Relaxed structures from a DFT study of interstitial O in a stack of amorphous SiO2 between Ru(0001) electrodes with 1.1 more O per nm²

They can include metastable forms and reference structures, such as a clean host or a free molecule. Learned potentials proposed many of the starting structures, and made any amorphous part.

A periodic cell (O75Ru75Si36), relaxed in r2SCAN:
186
Lattice="9.7515 0 0 0.3751 9.7442 0 0.5397 -0.2174 29.5115" pbc="T T T"
Ru 9.44 0.48 0.048
Ru 7.561 2.493 0.01
Ru 3.068 3.79 0.007
Ru 5.703 4.42 0.011
Ru 1.235 5.741 0.008
Ru 6.454 6.991 0.033
Ru 9.081 7.671 0.047
Ru 4.579 8.907 0.033
Ru 7.207 9.593 0.043
Ru 1.938 8.359 0.059
Ru 3.806 0.746 2.037
Ru 6.43 1.411 2.021
Ru 1.934 2.693 2.033
Ru 4.556 3.333 2.037
Ru 5.306 5.93 2.039
Ru 1.194 0.109 2.081
Ru 9.075 2.045 2.067
Ru 7.184 3.989 2.054
Ru 9.82 4.631 2.063
Ru 2.691 5.276 2.085
Ru 7.932 6.584 2.065
Ru 0.793 7.216 2.091
Ru 3.456 7.869 2.084
Ru 6.077 8.529 2.075
Ru 8.706 9.181 2.084
Ru 6.771 0.077 4.171
Ru 9.479 0.564 4.205
Ru 2.342 1.187 4.219
Ru 4.943 1.817 4.205
Ru 7.558 2.48 4.227
Ru 0.451 3.135 4.238
Ru 3.067 3.758 4.223
Ru 5.683 4.422 4.216
Ru 8.345 5.03 4.205
Ru 1.195 5.708 4.213
Ru 3.834 6.35 4.218
Ru 6.308 6.876 4.18
Ru 9.26 7.604 4.21
Ru 1.948 8.306 4.22
Ru 4.549 8.993 4.202
O 7.564 8.123 5.137
Ru 1.195 0.096 6.375
Ru 3.827 0.733 6.377
Ru 6.441 1.408 6.433
Ru 9.084 2.034 6.376
Ru 1.948 2.689 6.377
Ru 4.576 3.33 6.391
Ru 7.211 3.991 6.395
Ru 9.814 4.642 6.398
Ru 2.695 5.287 6.392
Ru 5.294 5.918 6.404
Ru 7.978 6.464 6.431
Ru 0.872 7.231 6.398
Ru 3.454 7.899 6.383
Ru 5.956 8.561 6.44
Ru 8.793 9.274 6.422
Ru 2.326 1.197 8.438
Ru 0.491 3.113 8.436
Ru 3.058 3.77 8.43
Ru 5.663 4.386 8.448
Ru 1.243 5.718 8.448
Ru 3.823 6.378 8.45
Ru 9.09 7.717 8.446
Ru 9.476 0.56 8.457
Ru 4.944 1.837 8.452
Ru 7.56 2.452 8.451
Ru 8.322 5.029 8.492
Ru 6.45 7.054 8.464
Ru 1.944 8.326 8.451
Ru 4.549 8.975 8.474
Ru 7.203 9.646 8.476
O 7.781 7.79 10.092
O 8.09 5.16 10.457
Si 8.077 6.593 11.186
O 9.536 6.856 11.881
O 6.856 6.671 12.247
O 5.513 8.931 12.64
O 2.688 0.566 12.873
O 4.289 6.543 13.004
Si 5.691 7.36 13.101
O 1.82 5.636 13.166
Si 0.704 6.835 13.2
O 1.52 8.216 13.396
Si 4.202 0.226 13.462
O 4.953 1.597 13.894
Si 3.296 5.594 13.874
O 4.034 4.147 14.005
Si 2.386 9.369 14.072
O 9.415 6.788 14.444
O 6.169 7.312 14.632
O 0.415 2.74 14.737
O 3.897 9.038 14.667
Si 4.375 2.801 14.848
O 7.965 4.462 14.756
O 1.188 0.373 15.246
O 2.986 2.272 15.449
O 2.976 6.153 15.368
Si 8.686 5.81 15.469
Si 9.036 3.529 15.568
Si 1.458 1.913 15.687
O 5.397 3.027 16.089
O 9.766 4.863 16.243
Si 6.27 7.245 16.224
O 7.714 6.565 16.495
O 8.494 2.536 16.756
Si 3.452 6.544 16.847
O 6.273 8.737 16.821
O 5.078 6.363 16.89
O 1.19 2.318 17.244
O 3.124 8.093 17.208
Si 5.625 2.743 17.677
O 6.298 1.294 17.973
Si 9.538 2.597 18.041
O 2.675 5.691 18.002
Si 6.198 9.525 18.223
O 4.178 2.839 18.401
O 6.579 3.84 18.357
O 9.193 4.028 18.744
Si 3.402 8.663 18.701
O 4.305 -0.118 18.755
O 2.133 9.529 19.123
O 9.577 1.523 19.254
Si 7.718 4.457 19.303
O 7.398 6.037 19.319
O 7.043 8.711 19.325
Si 2.814 5.996 19.612
O 3.7 7.372 19.667
Si 3.636 3.074 19.9
Si 1.191 1.011 19.995
O 2.252 2.245 20.108
Si 7.547 7.42 20.134
O 3.434 4.649 20.22
O 9.114 7.635 20.389
O 1.542 6.341 20.53
O 7.7 3.859 20.811
O 4.801 2.662 20.963
O 0.836 0.385 21.425
Si 10.054 6.835 21.424
O 6.79 7.228 21.56
O 9.368 5.509 22.054
Si 8.484 4.161 22.186
O 3.606 1.03 22.47
Si 4.668 2.252 22.509
O 10.276 7.885 22.639
O 9.405 2.912 22.683
Si 1.285 9.312 22.808
Si 6.702 7.872 23.037
O 7.759 9.133 23.088
O 6.001 1.632 23.171
O 5.226 8.493 23.228
O 7.346 4.355 23.307
O 2.705 8.729 23.295
O 4.154 3.494 23.423
Si 4.053 9.539 23.509
O 0.546 0.706 23.92
Si 6.95 0.645 24.03
Si 9.515 2.117 24.106
O 6.943 6.762 24.196
O 8.066 1.627 24.626
Si 7.06 5.203 24.644
O 3.79 0.529 24.948
Si 4.198 4.125 24.915
O 3.25 5.41 25.073
O 10.111 3.13 25.228
O 6.276 -0.154 25.253
O 5.699 4.6 25.287
O 8.233 4.978 25.724
O 3.624 2.992 25.961
Si 9.635 4.34 26.241
O 0.938 5.579 26.209
Si 3.809 1.435 26.273
O 2.714 7.677 26.294
Si 2.48 6.052 26.355
Si 5.96 -0.188 26.823
O 5.261 1.31 27.072
O 2.717 0.613 27.189
O 5.048 8.568 27.217
Si 3.335 8.665 27.457
O 7.686 9.228 27.566
O 9.479 3.736 27.745
O 3.058 5.467 27.772
Ru 2.806 0.97 29.494
Ru 5.451 1.635 29.469
Ru 0.937 2.93 29.496
Ru 8.865 4.831 29.5
Ru 4.31 6.11 29.493

A periodic cell (O75Ru75Si36), relaxed in r2SCAN:
186
Lattice="9.7515 0 0 0.3751 9.7442 0 0.5397 -0.2174 29.5115" pbc="T T T"
Ru 9.456 0.505 0.022
Ru 7.575 2.513 0.009
Ru 3.079 3.812 0.016
Ru 5.706 4.442 0.021
Ru 1.244 5.757 0.015
Ru 6.44 7.002 0.01
Ru 9.117 7.701 0.016
Ru 4.587 8.925 0.017
Ru 7.214 9.635 0.025
Ru 1.954 8.378 0.072
Ru 3.828 0.758 2.043
Ru 6.442 1.445 2.02
Ru 1.952 2.72 2.04
Ru 4.566 3.349 2.046
Ru 5.311 5.944 2.04
Ru 7.958 6.54 2.003
Ru 6.025 8.571 2.042
Ru 8.771 9.262 2.04
Ru 1.188 0.136 2.093
Ru 9.084 2.053 2.072
Ru 7.207 4.018 2.06
Ru 9.822 4.656 2.067
Ru 2.699 5.302 2.094
Ru 0.804 7.232 2.09
Ru 3.478 7.903 2.099
O 7.591 8.141 3.49
Ru 9.487 0.588 4.244
Ru 2.356 1.207 4.222
Ru 4.948 1.847 4.224
Ru 7.576 2.51 4.234
Ru 0.463 3.155 4.236
Ru 3.079 3.785 4.234
Ru 5.695 4.44 4.238
Ru 8.359 5.07 4.242
Ru 1.207 5.722 4.233
Ru 3.842 6.369 4.245
Ru 1.968 8.329 4.234
Ru 4.565 9.018 4.244
Ru 6.78 0.125 4.299
Ru 6.307 6.884 4.303
Ru 9.301 7.623 4.324
Ru 1.226 0.118 6.378
Ru 3.833 0.771 6.392
Ru 6.455 1.426 6.439
Ru 9.093 2.075 6.385
Ru 1.955 2.708 6.378
Ru 4.585 3.358 6.409
Ru 7.21 4.014 6.394
Ru 9.839 4.659 6.398
Ru 2.711 5.307 6.414
Ru 5.319 5.945 6.416
Ru 7.967 6.589 6.39
Ru 0.877 7.255 6.407
Ru 3.462 7.911 6.395
Ru 6.08 8.56 6.392
Ru 8.725 9.222 6.385
Ru 9.486 0.579 8.421
Ru 0.491 3.133 8.444
Ru 3.071 3.788 8.447
Ru 6.491 7.085 8.449
Ru 9.079 7.73 8.427
Ru 4.547 8.995 8.442
Ru 2.343 1.209 8.451
Ru 4.948 1.86 8.459
Ru 7.594 2.476 8.452
Ru 5.682 4.41 8.459
Ru 8.325 5.066 8.463
Ru 1.258 5.74 8.459
Ru 3.82 6.403 8.459
Ru 1.979 8.367 8.459
Ru 7.229 9.662 8.453
O 7.794 7.823 10.091
O 8.09 5.187 10.433
Si 8.081 6.613 11.176
O 9.541 6.865 11.873
O 6.859 6.687 12.236
O 5.502 8.934 12.63
O 2.676 0.566 12.877
O 4.293 6.54 13
Si 5.691 7.365 13.094
O 1.822 5.633 13.154
Si 0.703 6.831 13.195
O 1.516 8.211 13.404
Si 4.193 0.225 13.459
O 4.945 1.596 13.89
Si 3.296 5.592 13.867
O 4.033 4.145 14.001
Si 2.381 9.365 14.078
O 9.409 6.771 14.433
O 6.171 7.323 14.624
O 0.401 2.726 14.735
O 3.895 9.035 14.665
Si 4.368 2.799 14.846
O 7.953 4.45 14.753
O 1.186 0.367 15.255
O 2.975 2.276 15.444
O 2.97 6.15 15.359
Si 8.679 5.799 15.462
Si 9.024 3.517 15.566
Si 1.45 1.91 15.688
O 5.389 3.019 16.089
O 9.757 4.852 16.238
Si 6.269 7.243 16.217
O 7.71 6.558 16.487
O 8.483 2.528 16.756
Si 3.448 6.538 16.838
O 6.274 8.73 16.825
O 5.075 6.359 16.875
O 1.181 2.319 17.244
O 3.118 8.086 17.201
Si 5.615 2.735 17.678
O 6.291 1.288 17.976
Si 9.528 2.593 18.041
O 2.675 5.683 17.993
Si 6.191 9.519 18.226
O 4.168 2.829 18.401
O 6.566 3.836 18.355
O 4.295 -0.124 18.749
O 9.181 4.023 18.742
Si 3.393 8.657 18.695
O 2.124 9.523 19.112
O 9.569 1.518 19.253
Si 7.705 4.452 19.301
O 7.385 6.032 19.316
O 7.029 8.707 19.334
Si 2.807 5.988 19.603
O 3.691 7.366 19.66
Si 3.627 3.066 19.9
Si 1.183 1.002 19.991
O 2.245 2.235 20.109
Si 7.535 7.412 20.137
O 3.423 4.641 20.216
O 9.102 7.627 20.39
O 1.53 6.334 20.515
O 7.686 3.854 20.81
O 4.791 2.657 20.963
O 0.831 0.368 21.418
Si 10.048 6.824 21.418
O 6.781 7.214 21.564
O 9.367 5.495 22.047
Si 8.477 4.15 22.181
O 3.603 1.023 22.472
Si 4.664 2.245 22.51
O 10.274 7.87 22.634
O 9.395 2.895 22.672
Si 1.282 9.297 22.802
Si 6.697 7.862 23.041
O 7.755 9.122 23.086
O 5.999 1.625 23.165
O 5.222 8.484 23.233
O 7.346 4.347 23.308
O 2.703 8.719 23.29
O 4.153 3.487 23.427
Si 4.048 9.531 23.512
O 0.54 0.693 23.912
Si 6.945 0.637 24.026
Si 9.511 2.104 24.096
O 6.943 6.753 24.2
O 8.063 1.615 24.623
Si 7.062 5.193 24.646
Si 4.199 4.12 24.918
O 3.779 0.522 24.952
O 3.254 5.407 25.076
O 6.268 -0.16 25.247
O 10.112 3.119 25.213
O 5.7 4.592 25.289
O 8.234 4.962 25.726
O 3.627 2.988 25.965
Si 9.638 4.32 26.236
O 0.937 5.561 26.208
Si 3.808 1.43 26.276
O 2.687 7.674 26.293
Si 2.476 6.045 26.356
Si 6.321 9.533 26.815
O 5.262 1.294 27.07
O 2.71 0.619 27.196
O 5.02 8.561 27.205
Si 3.311 8.665 27.452
O 7.659 9.146 27.556
O 9.49 3.708 27.736
O 3.059 5.468 27.772
Ru 2.829 0.986 29.505
Ru 5.468 1.651 29.468
Ru 0.949 2.955 29.501
Ru 8.878 4.847 29.486
Ru 4.319 6.118 29.506

A periodic cell (O75Ru75Si36), relaxed in r2SCAN:
186
Lattice="9.7515 0 0 0.3751 9.7442 0 0.5397 -0.2174 29.5115" pbc="T T T"
Ru 9.424 0.469 0.026
Ru 7.536 2.483 0.014
Ru 3.066 3.783 0.007
Ru 5.688 4.414 0.036
Ru 1.226 5.73 0.015
Ru 6.44 6.974 0.036
Ru 9.056 7.655 0.047
Ru 4.567 8.894 0.029
Ru 7.189 9.578 0.038
Ru 1.926 8.336 0.057
Ru 3.791 0.734 2.036
Ru 6.428 1.381 2.026
Ru 1.918 2.683 2.025
Ru 4.545 3.322 2.045
Ru 1.161 0.081 2.063
Ru 9.053 2.019 2.061
Ru 7.182 3.981 2.061
Ru 9.798 4.627 2.062
Ru 2.678 5.28 2.075
Ru 5.307 5.933 2.058
Ru 7.912 6.572 2.076
Ru 0.762 7.206 2.109
Ru 3.437 7.859 2.086
Ru 6.068 8.514 2.08
Ru 8.686 9.168 2.08
Ru 9.444 0.51 4.214
Ru 2.19 1.053 4.171
Ru 5.098 1.764 4.172
Ru 7.554 2.443 4.224
Ru 0.398 3.131 4.207
Ru 3.015 3.917 4.186
Ru 5.717 4.437 4.207
Ru 8.324 5.061 4.225
Ru 1.189 5.695 4.219
Ru 3.799 6.353 4.224
Ru 6.437 7.012 4.246
Ru 9.052 7.65 4.247
Ru 1.921 8.318 4.22
Ru 4.58 8.926 4.199
Ru 7.17 9.614 4.227
O 3.443 2.24 5.288
Ru 1.162 0.056 6.396
Ru 3.846 0.58 6.433
Ru 6.455 1.369 6.431
Ru 9.066 2.046 6.386
Ru 1.791 2.72 6.427
Ru 4.673 3.434 6.434
Ru 7.178 3.986 6.382
Ru 9.808 4.621 6.39
Ru 2.678 5.302 6.424
Ru 5.31 5.918 6.393
Ru 7.945 6.557 6.375
Ru 0.83 7.219 6.371
Ru 3.45 7.882 6.391
Ru 6.045 8.525 6.383
Ru 8.688 9.183 6.372
Ru 9.458 0.54 8.439
Ru 6.482 7.047 8.439
Ru 9.04 7.692 8.401
Ru 2.288 1.148 8.461
Ru 4.956 1.814 8.461
Ru 7.536 2.438 8.452
Ru 0.483 3.112 8.484
Ru 3.052 3.785 8.463
Ru 5.671 4.389 8.483
Ru 8.298 5.036 8.463
Ru 1.238 5.705 8.456
Ru 3.789 6.349 8.46
Ru 1.944 8.327 8.454
Ru 4.527 8.974 8.488
Ru 7.196 9.624 8.46
O 7.789 7.796 10.088
O 8.109 5.167 10.44
Si 8.093 6.597 11.177
O 9.554 6.86 11.869
O 6.875 6.677 12.243
O 5.534 8.944 12.633
O 2.71 0.581 12.86
O 4.308 6.558 12.999
Si 5.713 7.372 13.096
O 1.839 5.651 13.162
Si 0.722 6.85 13.189
O 1.537 8.232 13.378
Si 4.221 0.239 13.454
O 4.971 1.611 13.887
Si 3.316 5.609 13.87
O 4.054 4.162 13.999
Si 2.402 9.385 14.057
O 9.434 6.809 14.434
O 6.188 7.33 14.628
O 0.427 2.759 14.726
O 7.981 4.485 14.749
O 3.912 9.052 14.656
Si 4.391 2.815 14.841
O 1.201 0.391 15.228
O 2.999 2.288 15.437
O 2.998 6.167 15.365
Si 8.705 5.832 15.462
Si 9.051 3.55 15.56
Si 1.47 1.929 15.674
O 5.41 3.039 16.085
O 9.784 4.883 16.234
Si 6.29 7.264 16.22
O 7.736 6.589 16.49
O 8.507 2.558 16.746
Si 3.472 6.56 16.844
O 6.291 8.756 16.817
O 5.099 6.381 16.887
O 1.203 2.333 17.233
O 3.142 8.109 17.205
Si 5.638 2.759 17.674
O 6.313 1.311 17.972
Si 9.552 2.615 18.031
O 2.694 5.708 18
Si 6.214 9.542 18.221
O 6.592 3.858 18.35
O 4.192 2.854 18.401
O 9.207 4.044 18.736
Si 3.417 8.68 18.699
O 4.321 -0.103 18.753
O 2.148 9.546 19.119
O 9.592 1.54 19.244
Si 7.731 4.473 19.296
O 7.41 6.053 19.312
O 7.06 8.728 19.321
Si 2.829 6.012 19.61
O 3.713 7.389 19.667
Si 3.649 3.089 19.899
Si 1.203 1.027 19.99
O 2.264 2.261 20.106
Si 7.559 7.435 20.131
O 3.448 4.664 20.219
O 9.126 7.646 20.386
O 1.554 6.354 20.529
O 7.713 3.875 20.805
O 4.811 2.676 20.965
O 0.842 0.402 21.419
Si 10.065 6.847 21.423
O 6.8 7.243 21.555
O 9.379 5.522 22.055
Si 8.491 4.175 22.183
O 3.613 1.044 22.473
Si 4.676 2.265 22.511
O 10.281 7.9 22.635
O 9.408 2.924 22.683
Si 1.292 9.326 22.801
Si 6.709 7.884 23.033
O 7.766 9.144 23.089
O 6.008 1.644 23.174
O 5.233 8.505 23.225
O 7.348 4.37 23.3
O 2.712 8.74 23.284
O 4.158 3.505 23.424
Si 4.059 9.549 23.508
O 0.554 0.719 23.916
Si 6.956 0.655 24.031
Si 9.521 2.128 24.104
O 6.947 6.773 24.193
O 8.074 1.635 24.628
Si 7.062 5.214 24.639
Si 4.202 4.132 24.918
O 3.789 0.529 24.953
O 3.249 5.413 25.075
O 10.118 3.139 25.227
O 6.279 -0.144 25.252
O 5.702 4.612 25.285
O 8.234 4.984 25.718
O 3.634 2.994 25.963
Si 9.635 4.348 26.238
O 0.933 5.59 26.205
Si 3.813 1.436 26.278
O 2.714 7.68 26.293
Si 2.477 6.055 26.355
Si 5.962 -0.192 26.821
O 5.262 1.303 27.08
O 2.719 0.611 27.192
O 5.049 8.564 27.218
Si 3.338 8.663 27.458
O 7.688 9.214 27.562
O 9.479 3.742 27.74
O 3.048 5.466 27.77
Ru 2.797 0.96 29.49
Ru 5.436 1.627 29.479
Ru 0.914 2.918 29.499
Ru 8.849 4.823 29.491
Ru 4.302 6.091 29.496

A periodic cell (O75Ru75Si36), relaxed in r2SCAN:
186
Lattice="9.7515 0 0 0.3751 9.7442 0 0.5397 -0.2174 29.5115" pbc="T T T"
Ru 9.441 0.478 0.015
Ru 7.556 2.502 0.017
Ru 3.083 3.798 0.005
Ru 5.705 4.427 0.021
Ru 1.237 5.744 0.015
Ru 6.466 6.995 0.019
Ru 9.085 7.675 0.038
Ru 4.581 8.9 0.011
Ru 7.204 9.596 0.042
Ru 1.934 8.344 0.062
Ru 3.795 0.728 2.006
Ru 6.437 1.397 2.029
Ru 9.096 2.032 2.044
Ru 1.945 2.694 2.018
Ru 4.562 3.336 2.029
Ru 5.314 5.962 2.033
Ru 1.181 0.103 2.069
Ru 7.197 4 2.056
Ru 9.827 4.636 2.064
Ru 2.694 5.284 2.076
Ru 7.937 6.597 2.065
Ru 0.78 7.216 2.11
Ru 3.455 7.872 2.083
Ru 6.079 8.537 2.073
Ru 8.706 9.185 2.07
Ru 4.789 1.669 4.132
Ru 9.443 0.532 4.21
Ru 2.333 1.17 4.211
Ru 7.776 2.422 4.167
Ru 0.461 3.115 4.229
Ru 3.055 3.785 4.202
Ru 5.655 4.625 4.167
Ru 8.363 5.104 4.208
Ru 1.212 5.714 4.222
Ru 3.829 6.367 4.217
Ru 6.443 7.027 4.236
Ru 9.077 7.681 4.247
Ru 1.941 8.315 4.216
Ru 4.561 8.976 4.211
Ru 7.215 9.606 4.217
O 6.055 2.884 5.017
Ru 1.2 0.089 6.366
Ru 3.816 0.732 6.4
Ru 9.108 2.037 6.402
Ru 1.962 2.701 6.38
Ru 4.516 3.369 6.449
Ru 7.265 4.051 6.441
Ru 9.826 4.647 6.387
Ru 2.71 5.289 6.392
Ru 5.318 5.966 6.406
Ru 7.968 6.565 6.378
Ru 0.853 7.24 6.362
Ru 3.449 7.89 6.377
Ru 6.078 8.546 6.382
Ru 8.712 9.202 6.38
Ru 6.477 1.317 6.463
Ru 9.472 0.559 8.437
Ru 2.342 1.188 8.447
Ru 0.478 3.109 8.441
Ru 1.254 5.736 8.429
Ru 3.817 6.373 8.45
Ru 6.488 7.066 8.439
Ru 9.068 7.708 8.414
Ru 1.96 8.328 8.427
Ru 4.535 8.975 8.443
Ru 4.928 1.819 8.469
Ru 7.606 2.45 8.464
Ru 3.088 3.778 8.458
Ru 5.672 4.427 8.465
Ru 8.341 5.046 8.488
Ru 7.228 9.638 8.469
O 7.804 7.816 10.095
O 8.1 5.187 10.455
Si 8.092 6.618 11.187
O 9.553 6.869 11.882
O 6.876 6.699 12.255
O 5.519 8.949 12.639
O 2.692 0.579 12.874
O 4.303 6.558 13.006
Si 5.703 7.379 13.105
O 1.835 5.646 13.166
Si 0.717 6.844 13.202
O 1.532 8.225 13.4
Si 4.207 0.241 13.462
O 4.957 1.613 13.892
Si 3.311 5.609 13.876
O 4.053 4.165 14.009
Si 2.394 9.381 14.075
O 9.428 6.793 14.445
O 6.173 7.338 14.638
O 0.408 2.743 14.735
O 3.906 9.054 14.669
Si 4.38 2.814 14.85
O 7.965 4.472 14.757
O 1.195 0.383 15.25
O 2.983 2.295 15.44
O 2.986 6.167 15.37
Si 8.694 5.817 15.468
Si 9.034 3.534 15.569
Si 1.458 1.925 15.686
O 5.399 3.026 16.094
O 9.769 4.866 16.243
Si 6.279 7.254 16.229
O 7.725 6.577 16.494
O 8.492 2.544 16.757
O 6.279 8.74 16.839
O 5.088 6.365 16.89
Si 3.463 6.552 16.85
O 1.19 2.33 17.243
O 3.142 8.102 17.213
Si 5.625 2.745 17.682
O 6.304 1.299 17.984
Si 9.538 2.605 18.041
O 2.682 5.701 18.004
Si 6.205 9.531 18.239
O 4.176 2.835 18.404
O 6.574 3.847 18.36
O 9.19 4.035 18.744
Si 3.409 8.67 18.71
O 4.312 -0.113 18.774
O 2.137 9.536 19.121
O 9.58 1.53 19.253
Si 7.715 4.464 19.302
O 7.393 6.044 19.312
O 7.052 8.722 19.343
Si 2.818 5.999 19.616
O 3.699 7.378 19.677
Si 3.638 3.075 19.903
Si 1.192 1.015 19.996
O 2.253 2.249 20.116
Si 7.551 7.42 20.139
O 3.442 4.651 20.218
O 9.119 7.624 20.39
O 1.546 6.334 20.54
O 7.698 3.869 20.812
O 4.804 2.663 20.965
O 0.831 0.382 21.421
Si 10.057 6.829 21.431
O 6.795 7.218 21.564
O 9.372 5.505 22.066
Si 8.481 4.159 22.189
O 3.614 1.017 22.46
Si 4.669 2.245 22.509
O 10.271 7.884 22.642
O 9.397 2.905 22.681
Si 1.284 9.309 22.805
Si 6.704 7.865 23.04
O 7.757 9.128 23.087
O 6.003 1.628 23.173
O 5.226 8.48 23.231
O 7.34 4.351 23.308
O 2.706 8.723 23.285
O 4.144 3.48 23.425
Si 4.054 9.53 23.504
O 0.551 0.705 23.918
Si 6.949 0.639 24.03
Si 9.514 2.112 24.105
O 6.947 6.757 24.201
O 8.068 1.615 24.629
Si 7.053 5.196 24.646
O 3.787 0.524 24.942
Si 4.188 4.117 24.915
O 3.233 5.397 25.069
O 10.107 3.127 25.226
O 6.275 -0.162 25.252
O 5.686 4.602 25.282
O 8.217 4.959 25.731
O 3.625 2.983 25.965
Si 9.627 4.335 26.239
O 0.918 5.582 26.197
Si 3.809 1.424 26.27
Si 2.463 6.044 26.349
O 2.699 7.67 26.29
Si 6.328 9.535 26.82
O 5.258 1.29 27.072
O 2.712 0.602 27.183
O 5.036 8.55 27.209
Si 3.324 8.654 27.454
O 7.673 9.181 27.567
O 9.484 3.734 27.745
O 3.036 5.457 27.765
Ru 2.806 0.964 29.477
Ru 5.462 1.64 29.465
Ru 0.937 2.942 29.484
Ru 8.868 4.834 29.503
Ru 4.309 6.104 29.492

A periodic cell (O75Ru75Si36), relaxed in r2SCAN:
186
Lattice="9.7515 0 0 0.3751 9.7442 0 0.5397 -0.2174 29.5115" pbc="T T T"
Ru 9.505 0.495 0.048
Ru 3.143 3.811 0.009
Ru 5.76 4.446 0.025
Ru 1.293 5.76 0.024
Ru 6.521 7.005 0.036
Ru 4.639 8.918 0.033
Ru 7.267 9.603 0.037
Ru 9.142 7.687 0.052
Ru 2.003 8.364 0.083
Ru 3.854 0.736 2.032
Ru 6.52 1.401 2.021
Ru 1.98 2.696 2.021
Ru 4.625 3.344 2.032
Ru 7.277 4.003 2.049
Ru 5.378 5.98 2.043
Ru 1.249 0.125 2.093
Ru 9.123 2.05 2.069
Ru 9.881 4.654 2.067
Ru 2.751 5.32 2.072
Ru 8.002 6.607 2.073
Ru 0.837 7.234 2.121
Ru 3.524 7.877 2.099
Ru 6.146 8.546 2.082
Ru 8.766 9.191 2.091
Ru 5.055 1.653 4.114
Ru 2.962 3.829 4.123
Ru 5.894 4.558 4.123
Ru 9.506 0.546 4.234
Ru 2.4 1.207 4.234
Ru 7.622 2.489 4.24
Ru 0.508 3.119 4.238
Ru 8.397 5.081 4.236
Ru 1.282 5.756 4.238
Ru 3.903 6.366 4.247
Ru 2.011 8.329 4.233
Ru 4.622 8.979 4.234
Ru 7.289 9.654 4.245
Ru 6.509 7.033 4.256
Ru 9.14 7.688 4.259
O 4.644 3.343 4.945
Ru 1.273 0.109 6.38
Ru 3.906 0.754 6.438
Ru 9.139 2.059 6.392
Ru 2.011 2.721 6.44
Ru 7.262 4.017 6.427
Ru 9.909 4.655 6.381
Ru 2.762 5.291 6.449
Ru 8.028 6.582 6.375
Ru 0.913 7.258 6.371
Ru 3.517 7.9 6.393
Ru 6.134 8.562 6.388
Ru 8.779 9.213 6.374
Ru 6.496 1.398 6.463
Ru 5.397 5.936 6.451
Ru 4.655 3.373 6.853
Ru 9.535 0.588 8.435
Ru 6.551 7.087 8.428
Ru 9.125 7.704 8.421
Ru 2.041 8.342 8.443
Ru 2.375 1.183 8.476
Ru 7.64 2.452 8.466
Ru 0.525 3.118 8.457
Ru 8.399 5.063 8.454
Ru 1.301 5.78 8.463
Ru 3.862 6.388 8.477
Ru 4.593 8.984 8.463
Ru 7.307 9.646 8.473
Ru 5.049 1.707 8.596
Ru 2.997 3.831 8.594
Ru 5.886 4.511 8.64
O 7.82 7.834 10.091
O 7.766 5.184 10.372
Si 7.978 6.587 11.153
O 9.464 6.682 11.835
O 6.798 6.727 12.245
O 5.404 8.938 12.595
O 2.581 0.571 12.825
O 4.237 6.52 12.999
Si 5.611 7.383 13.089
O 1.77 5.61 13.158
Si 0.632 6.784 13.153
O 1.411 8.199 13.298
Si 4.09 0.224 13.423
O 4.858 1.58 13.872
Si 3.24 5.583 13.876
O 3.967 4.134 14.025
Si 2.269 9.349 14
O 9.352 6.77 14.406
O 6.092 7.371 14.619
O 3.776 9.013 14.605
O 10.092 2.733 14.72
O 7.894 4.453 14.744
Si 4.298 2.775 14.849
O 1.079 0.35 15.183
O 2.907 2.231 15.432
Si 8.623 5.804 15.443
O 2.911 6.163 15.36
Si 8.967 3.521 15.559
Si 1.374 1.878 15.655
O 5.329 2.987 16.085
O 9.698 4.859 16.225
Si 6.212 7.261 16.206
O 7.656 6.577 16.459
O 8.426 2.527 16.745
Si 3.403 6.55 16.835
O 6.217 8.743 16.827
O 5.029 6.362 16.863
O 1.116 2.269 17.218
O 3.091 8.101 17.203
Si 5.575 2.734 17.677
O 6.259 1.293 17.989
Si 9.476 2.571 18.028
O 2.631 5.696 17.992
Si 6.156 9.524 18.234
O 6.525 3.842 18.347
O 4.128 2.83 18.398
O 9.145 4.006 18.726
Si 3.364 8.662 18.702
O 4.264 -0.117 18.77
O 2.09 9.521 19.12
O 9.527 1.507 19.251
Si 7.675 4.45 19.29
O 7.374 6.034 19.302
O 7.007 8.705 19.324
Si 2.776 5.993 19.603
O 3.667 7.366 19.659
Si 3.59 3.067 19.898
Si 1.145 1.003 19.991
O 2.204 2.241 20.102
Si 7.515 7.412 20.129
O 3.39 4.644 20.21
O 9.079 7.638 20.389
O 1.506 6.343 20.521
O 7.664 3.86 20.803
O 4.758 2.658 20.957
O 0.802 0.377 21.422
Si 10.023 6.836 21.421
O 6.756 7.212 21.552
O 9.338 5.508 22.046
Si 8.457 4.157 22.175
O 3.578 1.026 22.472
Si 4.642 2.246 22.506
O 10.252 7.881 22.638
O 9.385 2.909 22.664
Si 1.262 9.308 22.808
Si 6.679 7.865 23.027
O 7.736 9.126 23.063
O 5.978 1.621 23.157
O 5.203 8.485 23.223
O 7.329 4.347 23.306
O 2.683 8.725 23.295
O 4.142 3.49 23.423
Si 4.032 9.533 23.51
O 0.531 0.709 23.915
Si 6.935 0.638 24.011
Si 9.498 2.121 24.092
O 6.929 6.758 24.186
O 8.048 1.625 24.604
Si 7.05 5.201 24.641
O 3.786 0.52 24.949
Si 4.191 4.121 24.915
O 3.246 5.408 25.07
O 6.282 -0.17 25.241
O 10.093 3.137 25.211
O 5.692 4.596 25.287
O 8.226 4.984 25.72
O 3.623 2.985 25.961
Si 9.633 4.35 26.23
O 0.934 5.591 26.193
Si 3.824 1.429 26.272
O 2.73 7.679 26.299
Si 2.48 6.055 26.352
Si 5.982 -0.188 26.815
O 5.283 1.309 27.053
O 2.744 0.606 27.201
O 5.076 8.564 27.224
Si 3.364 8.656 27.466
O 7.712 9.236 27.56
O 9.496 3.747 27.736
O 3.057 5.468 27.765
Ru 2.868 0.972 29.487
Ru 5.514 1.646 29.482
Ru 8.161 2.292 29.507
Ru 0.988 2.948 29.503
Ru 8.929 4.851 29.493
Ru 4.372 6.118 29.485
